Relaxed point defects in TiPt5Si (P4/mmm)

Each is one defect in a periodic cell, named by the atoms that it adds and removes. Nearby atoms may have rearranged, and its site needn't be the most stable one. Unless it was free, the lattice is the bulk crystal's, which may come from another functional.

One Pt vacancy (Pt39Si8Ti8), relaxed in LDA:
55
Lattice="0 7.8135 -6.7509 7.8135 0 -6.7509 0 -7.8135 -6.7509" pbc="T T T"
Pt 5.863 0.004 -18.335
Pt 5.857 0.004 -15.419
Pt 5.863 -5.86 -13.502
Pt 1.953 -1.95 -13.502
Pt 5.86 -1.953 -13.502
Ti 3.884 0.023 -13.502
Pt 5.857 1.953 -13.502
Pt 3.904 -5.86 -11.582
Pt 1.953 -3.909 -11.582
Pt 5.863 -3.911 -11.584
Pt 0.004 -1.951 -11.584
Pt 3.902 -1.951 -11.584
Pt 1.953 0.025 -11.639
Pt 5.857 0.004 -11.584
Pt 0.025 1.953 -11.639
Pt 3.882 1.953 -11.639
Pt 1.953 3.882 -11.639
Pt 5.857 3.902 -11.584
Pt 3.902 5.857 -11.584
Si 1.953 1.953 -10.16
Si 1.953 -5.86 -10.093
Si 5.86 -5.86 -10.126
Si 1.953 -1.953 -10.126
Si 5.86 -1.953 -10.126
Si 5.86 1.953 -10.126
Si 5.86 5.86 -10.126
Pt 5.857 -3.911 -8.668
Pt 0.004 -1.956 -8.668
Pt 3.902 -1.956 -8.668
Pt 1.953 0.003 -8.671
Pt 5.863 0.004 -8.668
Pt 0.003 1.953 -8.671
Pt 3.904 1.953 -8.671
Pt 1.953 3.904 -8.671
Pt 5.863 3.902 -8.668
Pt 3.902 5.863 -8.668
Pt 3.882 -5.86 -8.614
Pt 1.953 -3.932 -8.614
Ti 0.023 -7.791 -6.751
Ti 0.023 -3.929 -6.751
Ti 3.884 -3.929 -6.751
Pt 1.953 -1.957 -6.751
Pt 5.86 -1.953 -6.751
Ti 0 0 -6.751
Ti 3.907 0 -6.751
Pt 1.953 1.953 -6.751
Ti 0 3.907 -6.751
Ti 3.907 3.907 -6.751
Pt 0.004 -1.956 -4.834
Pt 1.953 0.003 -4.831
Pt 0.003 1.953 -4.831
Si 1.953 -1.953 -3.375
Pt 0.004 -1.951 -1.917
Pt 1.953 0.025 -1.863
Pt 0.025 1.953 -1.863
